Relaxed point defects in IrGe (Pnma)

Each is one defect in a periodic cell, named by the atoms that it adds and removes. Nearby atoms may have rearranged, and its site needn't be the most stable one. Unless it was free, the lattice is the bulk crystal's, which may come from another functional.

As in place of one Ir atom (AsGe32Ir31), relaxed in r2SCAN:
64
Lattice="-5.5686 7.1547 -6.2778 5.5686 7.1547 -6.2778 0 14.3094 -25.1113" pbc="T T T"
Ir 2.77 24.175 -33.259
Ir -2.747 24.256 -33.216
Ir 0.007 24.163 -32.691
Ge -3.553 22.361 -31.92
Ge 1.699 22.361 -31.937
Ir 0.055 22.361 -30.084
Ge 1.05 20.522 -28.759
Ge -4.386 20.586 -28.75
Ge 4.555 18.807 -27.769
Ge -1.025 18.709 -27.698
Ir 2.774 20.455 -26.965
Ir -2.746 20.605 -26.913
Ir 0.013 20.551 -26.413
Ir 0.008 16.786 -26.284
Ge 1.673 18.74 -25.555
Ge -3.881 18.849 -25.617
Ge -1.91 17.152 -24.674
Ge 3.916 17.039 -24.566
As -0.243 15.206 -24.137
Ir 0 18.713 -23.794
Ir -2.731 15.206 -23.334
Ir 2.833 15.206 -23.229
Ge -4.519 17.045 -22.481
Ge 1.182 16.981 -22.472
Ge 4.585 15.206 -21.473
Ge -1.335 15.206 -21.34
Ir -2.795 17.111 -20.687
Ir 2.822 16.961 -20.635
Ir 0.015 13.516 -20.218
Ir 0.015 16.895 -20.219
Ge -3.838 15.206 -19.382
Ge 1.744 15.206 -19.288
Ge -1.717 13.43 -18.378
Ge 3.883 13.44 -18.331
Ir 0.009 11.732 -17.508
Ir 0.005 15.206 -17.515
Ir -2.757 11.666 -16.974
Ir 2.776 11.727 -16.967
Ge -4.523 13.405 -16.216
Ge 1.065 13.466 -16.103
Ge 4.555 11.605 -15.213
Ge -1.025 11.703 -15.142
Ir 2.822 13.31 -14.383
Ir -2.798 13.391 -14.426
Ir 0.012 9.861 -13.858
Ir 0.009 13.626 -13.728
Ge -3.881 11.563 -13.061
Ge 1.673 11.672 -12.999
Ge -1.686 9.817 -12.053
Ge 3.852 9.827 -12.101
Ir 0.008 8.051 -11.273
Ir 0 11.699 -11.238
Ir 2.773 8.051 -10.772
Ir -2.778 8.051 -10.671
Ge 1.046 9.852 -9.938
Ge -4.504 9.791 -9.826
Ge 4.411 8.051 -8.965
Ge -1.031 8.051 -8.923
Ir 0.007 6.249 -7.579
Ge 3.658 6.106 -5.84
Ge -1.653 6.218 -5.733
Ir 0.009 4.371 -4.953
Ir -2.757 4.436 -4.418
Ir 2.776 4.375 -4.411

As in place of one Ge atom (AsGe31Ir32), relaxed in r2SCAN:
64
Lattice="-5.5686 7.1547 -6.2778 5.5686 7.1547 -6.2778 0 14.3094 -25.1113" pbc="T T T"
Ir -2.779 24.137 -33.223
Ir 2.789 24.15 -33.22
Ir 0.004 24.125 -32.707
Ge -3.862 22.358 -31.88
Ge 1.721 22.358 -31.886
Ir -0.004 22.358 -30.081
Ge -4.5 20.575 -28.739
Ge 1.069 20.569 -28.74
Ge -1.076 18.791 -27.755
Ge 4.512 18.786 -27.748
Ir -2.791 20.566 -26.924
Ir 2.788 20.56 -26.94
Ir 0.001 17 -26.422
Ir 0.006 20.573 -26.421
Ge -3.864 18.767 -25.599
Ge 1.72 18.771 -25.601
Ge -1.716 16.994 -24.621
Ge 3.857 16.983 -24.627
Ir -0.008 15.204 -23.803
Ir -0.001 18.771 -23.797
Ir -2.795 15.204 -23.292
Ir 2.778 15.204 -23.277
Ge -4.5 16.993 -22.462
Ge 1.069 16.988 -22.461
Ge -1.091 15.204 -21.497
Ge 4.511 15.204 -21.487
Ir -2.78 17.003 -20.662
Ir 2.777 16.996 -20.646
Ir 0 13.447 -20.138
Ir 0 16.96 -20.138
Ge -3.844 15.204 -19.329
As 1.728 15.204 -19.322
Ge -1.726 13.408 -18.339
Ge 3.884 13.391 -18.327
Ir -0.008 11.623 -17.523
Ir -0.003 15.204 -17.532
Ir -2.788 11.609 -17.001
Ir 2.778 11.625 -16.999
Ge -4.496 13.414 -16.19
Ge 1.061 13.41 -16.18
Ge -1.076 11.617 -15.199
Ge 4.512 11.622 -15.192
Ir -2.78 13.412 -14.387
Ir 2.789 13.426 -14.39
Ir 0.006 9.834 -13.865
Ir 0.001 13.408 -13.866
Ge -3.864 11.641 -13.043
Ge 1.72 11.636 -13.045
Ge 3.843 9.845 -12.061
Ge -1.685 9.862 -12.049
Ir 0 8.049 -11.256
Ir -0.001 11.636 -11.242
Ir -2.792 8.049 -10.757
Ir 2.784 8.049 -10.726
Ge -4.507 9.843 -9.903
Ge 1.073 9.839 -9.912
Ge -1.08 8.049 -8.95
Ge 4.509 8.049 -8.929
Ir 0.004 6.282 -7.595
Ge -1.712 6.269 -5.794
Ge 3.852 6.258 -5.788
Ir -0.008 4.475 -4.968
Ir -2.788 4.489 -4.445
Ir 2.778 4.473 -4.443
